Relaxed structures from a DFT study of EtOH adsorbed on hydroxylated monoclinic HfO2(001), with 7.6 bridging OH per nm²

They can include metastable forms and reference structures, such as a clean host or a free molecule. Learned potentials proposed many of the starting structures, and made any amorphous part.

A slab (C2H22Hf32O73), relaxed in r2SCAN+rVV10 with the first 36 atoms held:
129
Lattice="10.179 0 0 0 10.3684 0 0 0 32" pbc="T T F"
H 3.292 1.962 5
H 8.381 1.962 5.001
H 3.289 7.146 5
H 8.379 7.145 5
O 3.831 1.323 5.473
O 8.92 1.323 5.473
O 3.829 6.508 5.472
O 8.919 6.507 5.472
H 0.565 0.193 5.641
H 5.654 0.192 5.641
H 0.564 5.377 5.64
H 5.653 5.374 5.643
O 4.339 3.885 5.775
O 9.429 3.885 5.775
O 4.34 9.069 5.774
O 9.429 9.069 5.774
O 1.188 0.791 6.1
O 6.277 0.791 6.099
O 1.187 5.975 6.099
O 6.276 5.973 6.1
Hf 2.993 4.966 6.691
Hf 8.083 4.966 6.691
Hf 2.994 10.15 6.691
Hf 8.083 10.15 6.691
Hf 5.069 2.405 6.925
Hf 10.159 2.406 6.925
Hf 5.069 7.59 6.924
Hf 10.158 7.59 6.924
O 1.733 3.438 7.218
O 6.823 3.437 7.218
O 1.733 8.621 7.218
O 6.823 8.621 7.218
O 3.591 1.225 8.029
O 8.681 1.225 8.029
O 3.591 6.409 8.028
O 8.681 6.409 8.028
O 4.031 3.886 8.317
O 9.126 3.888 8.314
O 4.033 9.07 8.309
O 9.124 9.071 8.309
O 0.815 1.644 8.834
O 5.905 1.644 8.83
O 0.816 6.825 8.838
O 5.903 6.828 8.834
Hf 2.458 2.776 9.208
Hf 7.552 2.771 9.2
Hf 2.463 7.957 9.203
Hf 7.554 7.952 9.199
Hf 4.696 0.219 9.651
Hf 9.788 0.217 9.651
Hf 4.7 5.402 9.655
Hf 9.797 5.399 9.663
O 6.392 4.264 9.937
O 1.293 9.439 9.947
O 6.386 9.443 9.934
O 1.302 4.258 9.963
O 3.124 1.33 10.6
O 8.222 1.327 10.589
O 3.128 6.512 10.605
O 8.222 6.508 10.603
O 3.624 3.845 10.894
O 8.717 3.838 10.88
O 3.618 9.026 10.869
O 8.708 9.019 10.869
O 0.362 0.905 11.529
O 5.449 0.907 11.516
O 0.365 6.083 11.55
O 5.455 6.087 11.525
Hf 7.139 4.938 11.816
Hf 2.053 10.131 11.818
Hf 7.142 10.137 11.8
Hf 2.074 4.955 11.851
Hf 4.277 2.395 12.276
Hf 9.398 2.407 12.269
Hf 4.28 7.575 12.268
Hf 9.363 7.575 12.27
O 0.886 3.503 12.635
O 5.971 3.469 12.588
O 0.836 8.696 12.627
O 5.937 8.709 12.615
O 2.7 1.283 13.176
O 7.829 1.272 13.152
O 2.708 6.478 13.194
O 7.773 6.461 13.182
O 8.27 3.947 13.443
O 3.156 9.131 13.423
O 8.251 9.132 13.423
O 3.2 3.964 13.497
O 5.027 1.689 14.225
O 4.999 6.946 14.22
O 10.103 1.762 14.275
O 10.026 6.96 14.283
Hf 6.782 2.704 14.493
Hf 1.645 7.936 14.533
Hf 6.755 7.964 14.511
Hf 1.683 2.787 14.561
Hf 3.74 0.197 14.78
Hf 8.86 0.203 14.774
Hf 8.781 5.403 14.807
Hf 3.752 5.453 14.898
O 5.55 4.256 15.241
O 0.432 4.41 15.323
O 5.57 9.57 15.348
O 0.497 9.592 15.355
O 2.423 1.299 15.726
O 7.506 1.262 15.707
H 1.061 5.085 15.682
O 2.227 6.425 15.701
O 7.397 6.478 15.751
H 1.122 10.208 15.791
H 6.199 10.191 15.771
H 6.128 4.713 15.868
O 7.958 3.84 16.01
O 2.946 8.975 15.971
O 8.028 9.015 15.974
O 2.886 3.865 16.069
H 3.433 3.162 16.431
H 3.533 8.331 16.383
H 8.58 8.36 16.407
H 8.514 3.192 16.451
H 5.757 6.429 16.71
O 4.781 6.339 16.819
H 5.051 3.89 18.02
H 3.385 5.748 18.154
C 4.453 5.96 18.176
C 5.261 4.768 18.633
H 6.333 4.975 18.574
H 4.628 6.828 18.817
H 5.017 4.529 19.669

A slab (C2H22Hf32O73), relaxed in r2SCAN+rVV10 with the first 36 atoms held:
129
Lattice="10.179 0 0 0 10.3684 0 0 0 32" pbc="T T F"
H 3.292 1.962 5
H 8.381 1.962 5.001
H 3.289 7.146 5
H 8.379 7.145 5
O 3.831 1.323 5.473
O 8.92 1.323 5.473
O 3.829 6.508 5.472
O 8.919 6.507 5.472
H 0.565 0.193 5.641
H 5.654 0.192 5.641
H 0.564 5.377 5.64
H 5.653 5.374 5.643
O 4.339 3.885 5.775
O 9.429 3.885 5.775
O 4.34 9.069 5.774
O 9.429 9.069 5.774
O 1.188 0.791 6.1
O 6.277 0.791 6.099
O 1.187 5.975 6.099
O 6.276 5.973 6.1
Hf 2.993 4.966 6.691
Hf 8.083 4.966 6.691
Hf 2.994 10.15 6.691
Hf 8.083 10.15 6.691
Hf 5.069 2.405 6.925
Hf 10.159 2.406 6.925
Hf 5.069 7.59 6.924
Hf 10.158 7.59 6.924
O 1.733 3.438 7.218
O 6.823 3.437 7.218
O 1.733 8.621 7.218
O 6.823 8.621 7.218
O 3.591 1.225 8.029
O 8.681 1.225 8.029
O 3.591 6.409 8.028
O 8.681 6.409 8.028
O 4.031 3.886 8.317
O 9.126 3.888 8.314
O 4.033 9.07 8.309
O 9.124 9.071 8.309
O 0.815 1.644 8.834
O 5.905 1.644 8.829
O 0.816 6.825 8.838
O 5.904 6.827 8.833
Hf 2.459 2.776 9.208
Hf 7.553 2.771 9.2
Hf 2.463 7.957 9.203
Hf 7.554 7.952 9.199
Hf 4.696 0.22 9.651
Hf 9.788 0.217 9.651
Hf 4.7 5.402 9.654
Hf 9.797 5.399 9.663
O 6.392 4.263 9.938
O 1.293 9.439 9.947
O 6.386 9.443 9.935
O 1.302 4.258 9.964
O 3.124 1.331 10.6
O 8.222 1.327 10.59
O 3.128 6.512 10.605
O 8.223 6.508 10.603
O 3.624 3.845 10.894
O 8.717 3.838 10.881
O 3.618 9.026 10.868
O 8.708 9.019 10.869
O 0.363 0.905 11.529
O 5.45 0.909 11.516
O 5.456 6.088 11.523
O 0.365 6.083 11.55
Hf 7.139 4.938 11.816
Hf 2.054 10.131 11.818
Hf 7.143 10.138 11.8
Hf 2.074 4.955 11.851
Hf 4.278 2.396 12.277
Hf 9.399 2.407 12.27
Hf 4.28 7.575 12.267
Hf 9.364 7.575 12.269
O 0.887 3.503 12.636
O 5.969 3.473 12.594
O 0.837 8.696 12.627
O 5.937 8.71 12.614
O 2.701 1.284 13.176
O 7.829 1.273 13.153
O 2.708 6.478 13.194
O 7.775 6.461 13.181
O 8.27 3.947 13.444
O 3.157 9.131 13.423
O 8.252 9.132 13.422
O 3.2 3.963 13.496
O 5.027 1.689 14.226
O 5.002 6.942 14.215
O 10.104 1.761 14.275
O 10.026 6.962 14.285
Hf 6.782 2.705 14.497
Hf 1.645 7.937 14.534
Hf 6.756 7.964 14.509
Hf 1.686 2.785 14.562
Hf 3.74 0.196 14.78
Hf 8.861 0.203 14.774
Hf 8.783 5.402 14.807
Hf 3.752 5.452 14.898
O 5.547 4.251 15.257
O 0.434 4.41 15.322
O 5.571 9.567 15.347
O 0.499 9.593 15.356
O 2.419 1.293 15.725
O 7.507 1.261 15.707
H 1.063 5.085 15.682
O 2.229 6.425 15.701
O 7.394 6.474 15.749
H 1.125 10.214 15.786
H 6.2 10.187 15.773
H 6.135 4.718 15.867
O 7.962 3.84 16.009
O 2.951 8.972 15.973
O 8.03 9.012 15.973
O 2.887 3.863 16.066
H 3.445 3.177 16.443
H 3.548 8.327 16.368
H 8.583 8.358 16.405
H 8.519 3.194 16.452
H 5.762 6.427 16.689
O 4.784 6.351 16.801
H 3.374 5.857 18.159
C 4.458 5.961 18.154
H 4.902 4.98 18.357
H 4.473 7.969 18.926
C 4.94 7.005 19.131
H 6.024 7.125 19.072
H 4.688 6.709 20.151

A slab (C2H22Hf32O73), relaxed in r2SCAN+rVV10 with the first 36 atoms held:
129
Lattice="10.179 0 0 0 10.3684 0 0 0 32" pbc="T T F"
H 3.292 1.962 5
H 8.381 1.962 5.001
H 3.289 7.146 5
H 8.379 7.145 5
O 3.831 1.323 5.473
O 8.92 1.323 5.473
O 3.829 6.508 5.472
O 8.919 6.507 5.472
H 0.565 0.193 5.641
H 5.654 0.192 5.641
H 0.564 5.377 5.64
H 5.653 5.374 5.643
O 4.339 3.885 5.775
O 9.429 3.885 5.775
O 4.34 9.069 5.774
O 9.429 9.069 5.774
O 1.188 0.791 6.1
O 6.277 0.791 6.099
O 1.187 5.975 6.099
O 6.276 5.973 6.1
Hf 2.993 4.966 6.691
Hf 8.083 4.966 6.691
Hf 2.994 10.15 6.691
Hf 8.083 10.15 6.691
Hf 5.069 2.405 6.925
Hf 10.159 2.406 6.925
Hf 5.069 7.59 6.924
Hf 10.158 7.59 6.924
O 1.733 3.438 7.218
O 6.823 3.437 7.218
O 1.733 8.621 7.218
O 6.823 8.621 7.218
O 3.591 1.225 8.029
O 8.681 1.225 8.029
O 3.591 6.409 8.028
O 8.681 6.409 8.028
O 4.031 3.886 8.318
O 9.126 3.888 8.315
O 4.033 9.07 8.309
O 9.124 9.071 8.309
O 0.815 1.644 8.834
O 5.906 1.643 8.828
O 0.816 6.826 8.838
O 5.904 6.827 8.833
Hf 2.458 2.776 9.209
Hf 7.552 2.771 9.2
Hf 2.463 7.957 9.203
Hf 7.554 7.952 9.199
Hf 4.696 0.22 9.651
Hf 9.788 0.217 9.651
Hf 4.699 5.403 9.655
Hf 9.798 5.399 9.663
O 6.391 4.262 9.94
O 1.294 9.441 9.946
O 6.385 9.443 9.935
O 1.302 4.259 9.964
O 3.124 1.331 10.601
O 8.222 1.328 10.589
O 3.128 6.512 10.604
O 8.223 6.508 10.603
O 3.624 3.846 10.896
O 8.717 3.839 10.881
O 3.618 9.026 10.869
O 8.707 9.02 10.867
O 0.363 0.906 11.528
O 5.452 0.912 11.513
O 0.365 6.083 11.55
O 5.456 6.09 11.524
Hf 7.138 4.939 11.816
Hf 2.053 10.133 11.818
Hf 7.143 10.14 11.798
Hf 2.075 4.957 11.853
Hf 4.278 2.395 12.278
Hf 9.401 2.409 12.269
Hf 4.279 7.576 12.268
Hf 9.363 7.575 12.268
O 0.889 3.504 12.636
O 5.966 3.477 12.597
O 0.836 8.697 12.625
O 5.935 8.713 12.617
O 2.699 1.285 13.177
O 7.831 1.274 13.151
O 2.711 6.48 13.192
O 7.772 6.463 13.181
O 8.27 3.948 13.445
O 3.155 9.133 13.422
O 8.252 9.135 13.42
O 3.201 3.966 13.503
O 5.03 1.681 14.218
O 5 6.946 14.225
O 10.104 1.763 14.274
O 10.023 6.962 14.282
Hf 6.782 2.702 14.493
Hf 1.644 7.937 14.53
Hf 6.755 7.972 14.508
Hf 1.685 2.788 14.564
Hf 3.74 0.196 14.781
Hf 8.863 0.204 14.773
Hf 8.777 5.405 14.807
Hf 3.754 5.452 14.909
O 5.537 4.229 15.267
O 0.428 4.412 15.321
O 0.499 9.594 15.353
O 5.57 9.57 15.35
O 2.424 1.299 15.726
O 7.51 1.264 15.706
H 1.058 5.091 15.671
O 2.222 6.422 15.692
O 7.391 6.482 15.748
H 1.124 10.208 15.791
H 6.198 10.189 15.778
H 6.117 4.657 15.911
O 7.952 3.845 16.011
O 2.945 8.971 15.969
O 8.029 9.017 15.97
O 2.88 3.867 16.077
H 3.433 3.172 16.445
H 3.525 8.333 16.401
H 8.572 8.363 16.415
H 8.506 3.201 16.461
H 5.801 6.412 16.601
O 4.841 6.323 16.827
H 4.893 4.698 18.122
H 2.587 5.664 18.11
C 4.729 5.78 18.167
C 3.369 6.103 18.728
H 5.528 6.224 18.767
H 3.214 7.182 18.77
H 3.29 5.702 19.74

A slab (C2H22Hf32O73), relaxed in r2SCAN+rVV10 with the first 36 atoms held:
129
Lattice="10.179 0 0 0 10.3684 0 0 0 32" pbc="T T F"
H 3.292 1.962 5
H 8.381 1.962 5.001
H 3.289 7.146 5
H 8.379 7.145 5
O 3.831 1.323 5.473
O 8.92 1.323 5.473
O 3.829 6.508 5.472
O 8.919 6.507 5.472
H 0.565 0.193 5.641
H 5.654 0.192 5.641
H 0.564 5.377 5.64
H 5.653 5.374 5.643
O 4.339 3.885 5.775
O 9.429 3.885 5.775
O 4.34 9.069 5.774
O 9.429 9.069 5.774
O 1.188 0.791 6.1
O 6.277 0.791 6.099
O 1.187 5.975 6.099
O 6.276 5.973 6.1
Hf 2.993 4.966 6.691
Hf 8.083 4.966 6.691
Hf 2.994 10.15 6.691
Hf 8.083 10.15 6.691
Hf 5.069 2.405 6.925
Hf 10.159 2.406 6.925
Hf 5.069 7.59 6.924
Hf 10.158 7.59 6.924
O 1.733 3.438 7.218
O 6.823 3.437 7.218
O 1.733 8.621 7.218
O 6.823 8.621 7.218
O 3.591 1.225 8.029
O 8.681 1.225 8.029
O 3.591 6.409 8.028
O 8.681 6.409 8.028
O 4.033 3.887 8.314
O 9.124 3.887 8.312
O 4.034 9.072 8.31
O 9.123 9.071 8.312
O 0.815 1.643 8.835
O 5.904 1.643 8.834
O 0.816 6.826 8.834
O 5.904 6.828 8.835
Hf 2.462 2.772 9.204
Hf 7.553 2.771 9.202
Hf 2.463 7.956 9.202
Hf 7.552 7.955 9.202
Hf 4.7 0.217 9.654
Hf 9.788 0.218 9.655
Hf 4.699 5.401 9.656
Hf 9.79 5.402 9.656
O 6.388 4.259 9.945
O 1.295 9.441 9.947
O 6.388 9.444 9.945
O 1.298 4.258 9.951
O 3.129 1.327 10.598
O 8.219 1.327 10.597
O 3.128 6.511 10.6
O 8.22 6.511 10.597
O 3.621 3.839 10.882
O 8.714 3.838 10.878
O 3.623 9.022 10.87
O 8.711 9.023 10.877
O 0.362 0.905 11.532
O 5.45 0.903 11.534
O 0.363 6.09 11.534
O 5.451 6.086 11.531
Hf 2.055 4.949 11.824
Hf 7.145 4.947 11.819
Hf 2.057 10.136 11.816
Hf 7.145 10.133 11.819
Hf 4.288 2.398 12.276
Hf 9.381 2.401 12.274
Hf 4.288 7.584 12.27
Hf 9.373 7.582 12.274
O 0.867 3.506 12.629
O 5.952 3.504 12.62
O 0.855 8.698 12.629
O 5.95 8.69 12.621
O 2.709 1.284 13.174
O 7.805 1.281 13.17
O 2.71 6.47 13.18
O 7.796 6.465 13.17
O 8.263 3.946 13.438
O 3.172 9.137 13.421
O 8.258 9.13 13.44
O 3.178 3.954 13.451
O 5 1.76 14.268
O 10.095 1.754 14.276
O 4.996 6.939 14.26
O 10.082 6.943 14.266
Hf 6.769 2.757 14.538
Hf 1.678 7.949 14.529
Hf 6.763 7.948 14.544
Hf 1.681 2.761 14.555
Hf 3.75 0.205 14.789
Hf 8.835 0.212 14.792
Hf 3.746 5.4 14.8
Hf 8.833 5.398 14.789
O 0.475 4.395 15.333
O 5.572 4.395 15.32
O 0.47 9.574 15.345
O 5.593 9.606 15.318
O 2.415 1.302 15.726
O 7.483 1.289 15.717
H 1.102 5.042 15.73
O 2.312 6.423 15.717
O 7.481 6.476 15.718
H 6.214 10.232 15.748
H 6.19 5.002 15.777
H 1.107 10.181 15.775
O 2.946 8.993 15.914
O 8.003 3.847 15.995
O 2.932 3.857 16.017
O 8.01 9.029 15.998
H 3.475 3.192 16.448
H 8.537 3.206 16.47
H 8.556 8.386 16.455
H 4.912 6.71 16.833
H 3.173 8.581 16.777
H 2.764 6.86 17.407
C 4.635 6.796 17.901
O 3.338 7.37 18.017
H 5.66 8.673 18.12
H 4.642 5.786 18.33
H 6.643 7.252 18.492
C 5.646 7.684 18.583
H 5.4 7.794 19.64
